Relaxed crystal structures

LaBi3O6 (Ia-3), relaxed in r2SCAN:
{"group": "Ia-3", "cell": {"a": 11.181}, "sites": [["La", "8b", 0.25, 0.25, 0.25], ["Bi", "24d", 0.9801, 0, 0.25], ["O", "48e", 0.4034, 0.1564, 0.3754]]}

La2Bi4O9 (P1), relaxed in r2SCAN:
{"group": "P1", "cell": {"a": 8.281, "b": 8.208, "c": 9.631, "alpha": 89.8, "beta": 78.26, "gamma": 119.95}, "sites": [["La", "1a", 0, 0, 0], ["La", "1a", 0.4932, 0, -0.0071], ["La", "1a", -0.0035, 0.5003, -0.0008], ["La", "1a", 0.4941, 0.4985, 0.0038], ["Bi", "1a", 0.2475, 0.1258, 0.313], ["Bi", "1a", 0.6964, 0.1318, 0.3162], ["Bi", "1a", 0.228, 0.6171, 0.3143], ["Bi", "1a", 0.7444, 0.6202, 0.3131], ["Bi", "1a", 0.7689, 0.8786, 0.686], ["Bi", "1a", 0.2679, 0.8814, 0.6851], ["Bi", "1a", 0.7654, 0.3901, 0.6832], ["Bi", "1a", 0.2881, 0.4417, 0.6819], ["O", "1a", 0.3121, 0.15, 0.09], ["O", "1a", 0.8141, 0.1648, 0.1], ["O", "1a", 0.3003, 0.6535, 0.0921], ["O", "1a", 0.7822, 0.6474, 0.0933], ["O", "1a", 0.6912, 0.8658, 0.9054], ["O", "1a", 0.1838, 0.8332, 0.9079], ["O", "1a", 0.7024, 0.3545, 0.905], ["O", "1a", 0.21, 0.3532, 0.8995], ["O", "1a", 0.428, 0.929, 0.2708], ["O", "1a", 0.3276, 0.4188, 0.2734], ["O", "1a", 0.942, 0.5172, 0.2784], ["O", "1a", 0.9417, 0.9314, 0.2684], ["O", "1a", 0.567, 0.292, 0.3059], ["O", "1a", 0.5318, 0.1005, 0.7266], ["O", "1a", 0.649, 0.5763, 0.7191], ["O", "1a", 0.0603, 0.5024, 0.7241], ["O", "1a", 0.0571, -0.0071, 0.73], ["O", "1a", 0.4389, 0.7322, 0.6946]]}

LaBi3O6 (P1), relaxed in r2SCAN:
{"group": "P1", "cell": {"a": 8.281, "b": 8.164, "c": 9.691, "alpha": 89.46, "beta": 77.78, "gamma": 119.52}, "sites": [["La", "1a", 0, 0, 0], ["Bi", "1a", 0.4747, -0.0184, -0.0168], ["La", "1a", -0.0084, 0.4957, 0.0013], ["La", "1a", 0.4963, 0.496, 0.0013], ["Bi", "1a", 0.2518, 0.1194, 0.3047], ["Bi", "1a", 0.6956, 0.1278, 0.3134], ["Bi", "1a", 0.2262, 0.6123, 0.3127], ["Bi", "1a", 0.7422, 0.6189, 0.3095], ["Bi", "1a", 0.7723, 0.8775, 0.6818], ["Bi", "1a", 0.2756, 0.8833, 0.6803], ["Bi", "1a", 0.7716, 0.3914, 0.6851], ["Bi", "1a", 0.2946, 0.4491, 0.676], ["O", "1a", 0.3064, 0.1399, 0.0822], ["O", "1a", 0.8376, 0.1679, 0.1032], ["O", "1a", 0.3002, 0.6587, 0.0909], ["O", "1a", 0.7864, 0.6555, 0.0889], ["O", "1a", 0.6747, 0.8556, 0.8992], ["O", "1a", 0.2042, 0.8331, 0.9047], ["O", "1a", 0.7115, 0.367, 0.9037], ["O", "1a", 0.2171, 0.3627, 0.893], ["O", "1a", 0.4282, 0.9212, 0.2762], ["O", "1a", 0.3224, 0.4108, 0.2622], ["O", "1a", 0.942, 0.5204, 0.2781], ["O", "1a", 0.9441, 0.9247, 0.271], ["O", "1a", 0.5748, 0.2927, 0.2819], ["O", "1a", 0.5373, 0.0999, 0.7356], ["O", "1a", 0.6449, 0.5709, 0.7093], ["O", "1a", 0.0755, 0.5275, 0.7217], ["O", "1a", 0.0448, -0.0331, 0.742], ["O", "1a", 0.4559, 0.7417, 0.6648]]}

LaBiO3 (R-3m), relaxed in r2SCAN:
{"group": "R-3m", "cell": {"a": 3.986, "c": 40.312}, "sites": [["La", "6c", 0, 0, 0.2048], ["Bi", "6c", 0, 0, 0.3798], ["O", "6c", 0, 0, 0.1451], ["O", "6c", 0, 0, 0.2864], ["O", "6c", 0, 0, 0.4297]]}

LaBiO3 (C2/m), relaxed in r2SCAN:
{"group": "C2/m", "cell": {"a": 6.997, "b": 12.123, "c": 13.426, "beta": 100.02}, "sites": [["La", "4i", 0.2052, 0, 0.1145], ["La", "8j", 0.2049, 0.3333, 0.1149], ["Bi", "4i", 0.3705, 0, 0.6363], ["Bi", "8j", 0.1174, 0.1626, 0.3636], ["O", "4i", 0.1435, 0, 0.9331], ["O", "4i", 0.2317, 0, 0.3631], ["O", "4i", 0.44, 0, 0.7887], ["O", "8j", 0.0756, 0.1722, 0.2113], ["O", "8j", 0.1457, 0.3338, 0.9357], ["O", "8j", 0.1837, 0.1385, 0.6362]]}

Pb4La2O7 (C2/m), relaxed in r2SCAN:
{"group": "C2/m", "cell": {"a": 13.651, "b": 7.836, "c": 10.235, "beta": 103.23}, "sites": [["Pb", "4i", 0.1365, 0, 0.326], ["Pb", "4i", 0.3549, 0, 0.6993], ["Pb", "8j", 0.1087, 0.243, 0.6827], ["La", "4g", 0, 0.2481, 0], ["La", "4i", 0.2553, 0, 0.0326], ["O", "4i", 0.0969, 0, 0.1098], ["O", "4i", 0.3143, 0, 0.2882], ["O", "4i", 0.3925, 0, 0.9196], ["O", "8j", 0.0444, 0.2769, 0.2804], ["O", "8j", 0.154, 0.2214, 0.8991]]}

La2Bi4O9 (P-1), relaxed in r2SCAN:
{"group": "P-1", "cell": {"a": 8.256, "b": 7.907, "c": 9.753, "alpha": 91.32, "beta": 78.34, "gamma": 121.4}, "sites": [["La", "2i", 0.2402, -0.0094, 0.0193], ["La", "2i", 0.2498, 0.5005, 0.0014], ["Bi", "2i", 1.0192, 0.1516, 0.3309], ["Bi", "2i", 0.4696, 0.1454, 0.3287], ["Bi", "2i", 0.955, 0.5703, 0.325], ["Bi", "2i", 0.4803, 0.6079, 0.3233], ["O", "2i", 0.0338, 0.1496, 0.1082], ["O", "2i", 0.5634, 0.1491, 0.1061], ["O", "2i", 0.0405, 0.6316, 0.1053], ["O", "2i", 0.5601, 0.6646, 0.097], ["O", "2i", 0.1896, 0.4818, 0.2746], ["O", "2i", 0.6633, 0.4803, 0.2708], ["O", "2i", 0.1797, 0.9845, 0.2629], ["O", "2i", 0.793, 0.2554, 0.3561], ["O", "2i", 0.3075, 0.307, 0.4177]]}

LaBiO3 (C2/m), relaxed in r2SCAN:
{"group": "C2/m", "cell": {"a": 26.574, "b": 4.185, "c": 6.753, "beta": 95.79}, "sites": [["La", "4i", 0.056, 1, 0.3531], ["La", "4i", 0.4411, 1, 0.1411], ["Bi", "4i", 0.1821, 1, 0.0352], ["Bi", "4i", 0.3166, 1, 0.3929], ["O", "4i", 0.0337, 1, 0.6858], ["O", "4i", 0.1062, 1, 0.0508], ["O", "4i", 0.1918, 1, 0.7227], ["O", "4i", 0.3273, 1, 0.0788], ["O", "4i", 0.3924, 1, 0.4674], ["O", "4i", 0.4685, 1, 0.8157]]}

La6Bi8O21 (C2/m), relaxed in r2SCAN:
{"group": "C2/m", "cell": {"a": 13.533, "b": 8.321, "c": 22.725, "beta": 90.65}, "sites": [["La", "4g", 0, 0.2496, 0], ["La", "4i", 0.0809, 0, 0.4312], ["La", "4i", 0.2457, 0, 0.008], ["La", "4i", 0.4191, 0, 0.5688], ["La", "8j", 0.1666, 0.25, 0.5651], ["Bi", "4i", 0.057, 0, 0.1348], ["Bi", "4i", 0.2274, 0, 0.2852], ["Bi", "4i", 0.2713, 0, 0.7139], ["Bi", "4i", 0.4228, 0, 0.8656], ["Bi", "8j", 0.0128, 0.2511, 0.288], ["Bi", "8j", 0.1511, 0.2748, 0.8635], ["O", "4i", 0.0694, 0, 0.2997], ["O", "4i", 0.0737, 0, 0.0432], ["O", "4i", 0.0864, 0, 0.5367], ["O", "4i", 0.0988, 0, 0.8592], ["O", "4i", 0.2472, 0, 0.6256], ["O", "4i", 0.2524, 0, 0.3736], ["O", "4i", 0.2578, 0, 0.1096], ["O", "4i", 0.4108, 0, 0.959], ["O", "4i", 0.4135, 0, 0.4633], ["O", "4i", 0.4296, 0, 0.6993], ["O", "4i", 0.4321, 0, 0.1682], ["O", "8j", 0.0063, 0.2501, 0.6235], ["O", "8j", 0.0126, 0.2619, 0.1142], ["O", "8j", 0.1635, 0.2499, 0.4606], ["O", "8j", 0.1668, 0.2419, 0.9564], ["O", "8j", 0.17, 0.2508, 0.2719]]}

La6Bi8O21 (C2/m), relaxed in HSE06:
{"group": "C2/m", "cell": {"a": 13.54, "b": 8.331, "c": 23.363, "beta": 91.03}, "sites": [["La", "4g", 0, 0.2493, 0], ["La", "4i", 0.0802, 0, 0.4339], ["La", "4i", 0.2457, 0, 0.0078], ["La", "4i", 0.4198, 0, 0.5661], ["La", "8j", 0.1674, 0.2499, 0.563], ["Bi", "4i", 0.0556, 0, 0.1304], ["Bi", "4i", 0.2234, 0, 0.2922], ["Bi", "4i", 0.2756, 0, 0.7069], ["Bi", "4i", 0.4227, 0, 0.87], ["Bi", "8j", 0.0119, 0.251, 0.2945], ["Bi", "8j", 0.149, 0.2766, 0.8683], ["O", "4i", 0.0664, 0, 0.3036], ["O", "4i", 0.0742, 0, 0.0419], ["O", "4i", 0.0869, 0, 0.5355], ["O", "4i", 0.0978, 0, 0.8647], ["O", "4i", 0.2494, 0, 0.6217], ["O", "4i", 0.2496, 0, 0.3775], ["O", "4i", 0.261, 0, 0.1056], ["O", "4i", 0.4105, 0, 0.9598], ["O", "4i", 0.4132, 0, 0.4642], ["O", "4i", 0.4325, 0, 0.6941], ["O", "4i", 0.4336, 0, 0.1618], ["O", "8j", 0.0079, 0.2491, 0.62], ["O", "8j", 0.0134, 0.262, 0.1107], ["O", "8j", 0.1631, 0.2502, 0.4621], ["O", "8j", 0.1658, 0.2428, 0.958], ["O", "8j", 0.1681, 0.2506, 0.2826]]}

LaBiO3 (C2/m), relaxed in LAK:
{"group": "C2/m", "cell": {"a": 26.842, "b": 4.217, "c": 6.811, "beta": 95.37}, "sites": [["La", "4i", 0.0559, 0, 0.3517], ["La", "4i", 0.4412, 0, 0.142], ["Bi", "4i", 0.1821, 0, 0.0321], ["Bi", "4i", 0.3164, 0, 0.3986], ["O", "4i", 0.0338, 0, 0.6845], ["O", "4i", 0.1063, 0, 0.0485], ["O", "4i", 0.1935, 0, 0.7192], ["O", "4i", 0.3276, 0, 0.0838], ["O", "4i", 0.3921, 0, 0.4707], ["O", "4i", 0.4686, 0, 0.8169]]}
